Relaxed structures: I-43d Y2C3(110) on P63/mmc Cr2AlC(10-10)

3 cells of Y2C3(110) on 4 of Cr2AlC(10-10), with [1-10] along [1-210]; the film is strained by +2.2% and −2.8% in the plane and +1.1% along its normal. The learned potential PET-MAD placed the film on the substrate, for up to three pairs of terminations. DFT then relaxed up to 6 Å on each side of the interface, with the rest of the substrate held and the rest of the film rigid, and the same atoms of each slab alone.

The interface (40 Al, 112 C, 80 Cr and 48 Y atoms), relaxed in r2SCAN+rVV10:
280
Lattice="-11.2969 0 0 -5.6485 -12.6033 0 0 0 38.4" pbc="T T F"
Al -11.296 -3.151 6.818
Al -8.471 -3.151 6.818
Al -5.647 -3.151 6.818
Al -2.823 -3.151 6.818
Cr -12.707 -5.188 7.709
Cr -9.883 -5.188 7.709
Cr -7.059 -5.188 7.709
Cr -4.234 -5.188 7.709
Cr -9.885 -1.117 7.711
Cr -7.06 -1.117 7.711
Cr -4.236 -1.117 7.711
Cr -1.412 -1.117 7.711
C -14.122 -12.517 8.158
C -11.297 -12.517 8.158
C -8.473 -12.517 8.158
C -5.649 -12.517 8.158
C -14.12 -6.388 8.155
C -11.295 -6.388 8.155
C -8.471 -6.388 8.155
C -5.647 -6.388 8.155
Cr -15.532 -11.583 9.106
Cr -12.708 -11.583 9.106
Cr -9.884 -11.583 9.106
Cr -7.059 -11.583 9.106
Cr -12.707 -7.32 9.108
Cr -9.883 -7.32 9.108
Cr -7.059 -7.32 9.108
Cr -4.234 -7.32 9.108
Al -12.708 -3.152 9.173
Al -9.884 -3.152 9.173
Al -7.059 -3.152 9.173
Al -4.235 -3.152 9.173
Al -14.121 -9.451 9.771
Al -11.297 -9.451 9.771
Al -8.473 -9.451 9.771
Al -5.649 -9.451 9.771
Cr -11.296 -5.26 9.895
Cr -8.472 -5.26 9.895
Cr -5.648 -5.26 9.895
Cr -2.823 -5.26 9.895
Cr -11.293 -1.04 9.897
Cr -8.469 -1.04 9.897
Cr -5.645 -1.04 9.897
Cr -2.821 -1.04 9.897
C -15.531 -12.565 10.71
C -12.707 -12.565 10.71
C -9.883 -12.565 10.71
C -7.059 -12.565 10.71
C -12.708 -6.341 10.711
C -9.884 -6.341 10.711
C -7.06 -6.341 10.711
C -4.236 -6.341 10.711
Cr -14.12 -11.505 11.533
Cr -11.296 -11.505 11.533
Cr -8.472 -11.505 11.533
Cr -5.647 -11.505 11.533
Cr -14.12 -7.397 11.532
Cr -11.295 -7.397 11.532
Cr -8.471 -7.397 11.532
Cr -5.647 -7.397 11.532
Al -11.297 -3.154 11.547
Al -8.473 -3.154 11.547
Al -5.649 -3.154 11.547
Al -2.824 -3.154 11.547
Al -12.709 -9.455 12.31
Al -9.885 -9.455 12.31
Al -7.061 -9.455 12.31
Al -4.236 -9.455 12.31
Cr -12.708 -5.239 12.332
Cr -9.883 -5.239 12.332
Cr -7.059 -5.239 12.332
Cr -4.235 -5.239 12.332
Cr -9.882 -1.06 12.33
Cr -7.058 -1.06 12.33
Cr -4.234 -1.06 12.33
Cr -1.409 -1.06 12.33
C -11.297 -6.302 13.13
C -8.473 -6.302 13.13
C -5.649 -6.302 13.13
C -2.824 -6.302 13.13
C -8.473 0 13.13
C -5.649 0 13.13
C -2.824 0 13.13
C 0 0 13.13
Cr -9.893 -7.366 13.947
Cr -7.057 -7.38 13.921
Cr -12.706 -11.557 13.965
Cr -15.532 -11.544 13.954
Cr -9.889 -11.539 13.961
Cr -7.062 -11.546 13.951
Cr -4.233 -7.363 13.957
Cr -12.707 -7.349 13.96
Al -7.065 -3.15 14.017
Al -12.7 -3.146 14.008
Al -9.884 -3.148 14.031
Al -4.239 -3.149 13.989
Al -14.097 -9.451 14.712
Al -5.673 -9.453 14.716
Al -11.311 -9.45 14.738
Cr -8.473 -5.227 14.737
Cr -5.639 -5.225 14.742
Cr -11.302 -1.078 14.744
Al -8.45 -9.453 14.755
Cr -11.296 -5.216 14.755
Cr -2.83 -5.221 14.758
Cr -8.471 -1.08 14.766
Cr -5.642 -1.081 14.762
Cr -2.832 -1.071 14.76
C -7.061 -6.323 15.519
C -9.873 -6.278 15.581
C -4.237 -6.267 15.602
C -12.717 -6.25 15.598
C -7.048 -0.055 15.615
C -9.886 -0.021 15.585
C -4.236 -0.028 15.614
C -1.422 -0.025 15.582
Cr -5.667 -11.522 16.34
Cr -5.65 -7.372 16.336
Cr -14.096 -11.544 16.373
Cr -11.302 -11.534 16.364
Cr -8.476 -11.534 16.386
Cr -14.12 -7.362 16.365
Cr -8.465 -7.37 16.358
Cr -11.301 -7.336 16.384
Al -2.83 -3.155 16.48
Al -8.463 -3.122 16.649
Al -5.653 -3.146 16.578
Al -11.299 -3.143 16.7
Al -15.522 -9.503 17.007
Al -9.888 -9.359 17.076
Cr -7.069 -5.334 17.072
Al -12.724 -9.434 17.161
Al -7.013 -9.448 17.243
Cr -12.749 -5.28 17.232
Cr -9.843 -5.28 17.182
Cr -9.883 -0.974 17.192
Cr -1.434 -1.001 17.199
Cr -4.236 -5.296 17.252
Cr -7.052 -0.993 17.273
Cr -4.219 -1.007 17.257
C -11.281 -6.222 18.014
C -0.017 -0.014 18.024
C -14.142 -12.525 18.122
C -5.652 -6.272 18.13
C -11.272 -12.602 18.171
C -2.854 -6.309 18.171
C -8.488 -6.176 18.225
C -2.81 -0.104 18.249
Cr -9.808 -11.352 18.484
Cr -4.306 -7.621 18.497
Cr -7.075 -11.51 18.746
Cr -15.629 -11.381 18.686
Cr -12.677 -11.437 18.69
Cr -9.877 -7.454 18.722
Cr -12.649 -7.415 18.723
Cr -7.084 -7.368 18.684
Y -6.728 -4.269 19.451
Al -11.279 -9.536 19.601
Al -8.424 -9.49 19.626
Y -2.581 -2.969 19.581
Al -14.135 -9.504 19.777
Al -5.714 -9.259 19.897
Y -10.477 -5.104 20.148
Y -8.869 -1.299 20.104
C -11.515 -7.521 20.193
C -16.192 -11.992 20.363
C -4.45 -3.994 20.535
Y -3.764 -6.492 20.686
Y -10.27 -12.374 20.807
C -10.454 -7.641 21.009
C -8.6 -3.647 20.982
C -5.271 -4.571 21.367
C -12.595 -4.148 21.351
C -10.795 -0.195 21.354
C -3.052 -1.673 21.648
C -7.095 -0.375 21.604
C -8.219 -4.718 21.682
C -6.148 -8.719 21.783
C -2.404 -0.556 21.79
C -14.194 -10.078 21.889
C -13.711 -8.867 21.887
Y -6.857 -11.14 22.269
C -11.762 -4.42 22.347
Y -12.447 -6.869 22.545
Y -6.816 -2.693 22.518
C -9.404 -10.787 22.64
Y -11.796 -1.906 22.735
C -6.298 -0.214 22.681
Y -9.121 -8.186 22.906
C -6.557 -8.519 23.01
Y -6.338 -5.963 22.98
Y -3.381 -3.858 22.985
Y -14.739 -12.222 23.077
Y -11.92 -10.262 23.141
C -3.728 -6.434 23.242
Y -9.704 -4.734 23.621
C -9.551 -2.189 23.553
Y -4.143 -8.894 23.686
Y -4.055 -0.584 23.793
C -9.015 -10.687 23.923
C -2.868 -6.144 24.238
C -11.179 -8.186 24.283
C -5.544 -3.984 24.329
C -8.453 -2.238 24.273
C -5.465 -11.034 24.396
C -5.238 -2.671 24.454
C -16.72 -12.366 24.555
C -11.102 -6.833 24.551
C -8.058 -6.404 24.669
C -2.076 -2.409 24.703
C -13.639 -10.868 24.752
Y -6.852 -8.911 25.409
Y -12.478 -4.791 25.436
Y -6.815 -0.533 25.439
C -12.708 -10.607 25.696
C -7.171 -6.436 25.671
Y -7.415 -12.287 25.884
Y -13.063 -8.086 25.884
Y -7.415 -3.885 25.884
C -1.571 -2.227 25.923
Y -10.238 -10.191 26.006
Y -4.59 -5.99 26.006
Y -10.238 -1.789 26.006
C -4.238 -8.581 26.292
C -9.886 -4.38 26.292
C -4.238 -0.179 26.292
Y -15.266 -11.136 26.516
Y -9.617 -6.935 26.516
Y -3.969 -2.734 26.516
C -10.829 -12.599 27.198
C -5.181 -8.398 27.198
C -10.829 -4.197 27.198
C -8.324 -8.912 27.33
C -2.676 -4.71 27.33
C -8.324 -0.509 27.33
C -8.263 -10.262 27.526
C -13.912 -6.061 27.526
C -8.263 -1.86 27.526
C -11.387 -8.551 27.667
C -5.739 -4.35 27.667
C -0.09 -0.149 27.667
Y -12.473 -11.032 28.271
Y -6.825 -6.831 28.271
Y -12.473 -2.63 28.271
Y -9.02 -12.243 28.866
Y -6.217 -10.271 28.874
C -11.994 -8.579 28.861
Y -14.668 -8.041 28.866
Y -11.866 -6.069 28.874
C -6.346 -4.378 28.861
Y -9.02 -3.84 28.866
Y -6.217 -1.868 28.874
C -0.697 -0.177 28.861
C -15.16 -10.61 29.325
C -9.512 -6.409 29.325
C -3.863 -2.208 29.325
Y -9.564 -8.956 29.417
Y -3.916 -4.755 29.417
Y -9.564 -0.554 29.417
C -14.108 -10.306 30.123
C -8.46 -6.105 30.123
C -2.811 -1.904 30.123
C -10.781 -10.935 30.206
C -5.133 -6.734 30.206
C -10.781 -2.533 30.206
C -11.159 -12.164 30.356
C -5.51 -7.963 30.356
C -11.159 -3.762 30.356
C -7.871 -11.047 30.73
C -13.519 -6.846 30.73
C -7.871 -2.645 30.73
Y -12.402 -9.119 31.064
Y -6.754 -4.918 31.064
Y -1.105 -0.716 31.064
C -6.841 -10.698 31.405
C -12.49 -6.497 31.405
C -6.841 -2.295 31.405
Y -4.656 -9.823 31.584
Y -10.305 -5.622 31.584
Y -4.656 -1.421 31.584

The strained slab of I-43d Y2C3(110) alone (72 C and 48 Y atoms), relaxed in r2SCAN+rVV10:
120
Lattice="-11.2969 0 0 -5.6485 -12.6033 0 0 0 25.6" pbc="T T F"
Y -13.976 -11.632 6.905
Y -7.86 -7.88 7.186
Y -4.189 -7.878 7.332
Y -1.97 -3.641 7.358
C -10.13 -0.389 7.441
C -10.014 -8.742 7.621
C -3.322 -5.528 7.809
Y -9.743 -2.912 7.837
Y -10.217 -11.578 8.028
C -11.063 -9.273 8.114
C -8.201 -5.729 8.136
C -11.104 -0.76 8.191
C -4.536 -5.587 8.264
C -12.634 -12.547 8.528
C -14.452 -10.1 8.559
C -5.955 -8.451 8.603
C -7.913 -4.535 8.552
C -3.181 -1.968 8.645
C -2.766 -0.725 8.608
C -11.437 -4.143 8.713
C -13.918 -8.903 8.78
Y -7.135 -11.285 9.379
C -6.999 -8.726 9.417
Y -12.893 -6.9 9.443
C -6.14 -0.192 9.545
C -12.412 -4.399 9.635
Y -6.982 -2.554 9.552
Y -6.352 -6.159 9.84
Y -14.972 -12.449 10.01
Y -12.312 -10.273 10.038
Y -9.334 -8.409 10.091
Y -3.62 -4.043 10.07
Y -12.123 -1.937 10.056
C -9.516 -10.888 10.151
C -9.479 -2.449 10.292
Y -4.494 -9.199 10.507
Y -9.92 -4.953 10.494
C -3.83 -6.96 10.787
Y -4.194 -0.75 10.766
C -11.542 -8.273 11.168
C -5.808 -4.162 11.226
C -5.814 -12.55 11.283
C -8.762 -10.73 11.26
C -11.168 -6.967 11.297
C -8.648 -2.001 11.26
C -5.616 -11.212 11.371
C -2.971 -6.156 11.359
C -5.577 -2.837 11.469
C -13.866 -11.126 11.69
C -8.084 -6.689 11.651
C -2.524 -2.405 11.745
Y -7.092 -9.102 12.427
Y -12.64 -4.793 12.373
Y -7.049 -0.68 12.438
C -13.017 -10.716 12.655
C -7.427 -6.561 12.805
C -1.733 -2.33 12.82
Y -7.63 -12.403 12.862
Y -13.278 -8.201 12.862
Y -7.63 -4 12.862
Y -10.454 -10.307 12.983
Y -4.805 -6.106 12.983
Y -10.454 -1.904 12.983
C -4.453 -8.696 13.269
C -10.102 -4.495 13.269
C -4.453 -0.294 13.269
Y -15.481 -11.252 13.493
Y -9.833 -7.051 13.493
Y -4.184 -2.849 13.493
C -5.396 -8.513 14.175
C -11.044 -4.312 14.175
C -5.396 -0.111 14.175
C -8.54 -9.027 14.307
C -2.891 -4.826 14.307
C -8.54 -0.625 14.307
C -8.479 -10.378 14.503
C -2.83 -6.176 14.503
C -8.479 -1.975 14.503
C -11.602 -8.666 14.644
C -5.954 -4.465 14.644
C -0.305 -0.264 14.644
Y -12.689 -11.148 15.248
Y -7.04 -6.946 15.248
Y -1.392 -2.745 15.248
Y -9.236 -12.358 15.843
C -12.21 -8.694 15.838
Y -14.884 -8.157 15.843
C -6.561 -4.493 15.838
Y -9.236 -3.956 15.843
C -0.913 -0.292 15.838
Y -6.433 -10.386 15.851
Y -12.081 -6.185 15.851
Y -6.433 -1.984 15.851
C -15.376 -10.726 16.302
C -9.727 -6.525 16.302
C -4.079 -2.324 16.302
Y -9.78 -9.072 16.394
Y -4.131 -4.871 16.394
Y -9.78 -0.67 16.394
C -14.324 -10.421 17.101
C -8.675 -6.22 17.101
C -3.027 -2.019 17.101
C -10.997 -11.051 17.184
C -5.348 -6.849 17.184
C -10.997 -2.648 17.184
C -11.374 -12.28 17.333
C -5.726 -8.079 17.333
C -11.374 -3.878 17.333
C -8.086 -11.162 17.707
C -13.735 -6.961 17.707
C -8.086 -2.76 17.707
Y -12.617 -9.234 18.041
Y -6.969 -5.033 18.041
Y -1.321 -0.832 18.041
C -7.057 -10.813 18.382
C -12.705 -6.612 18.382
C -7.057 -2.411 18.382
Y -4.872 -9.939 18.561
Y -10.52 -5.738 18.561
Y -4.872 -1.536 18.561
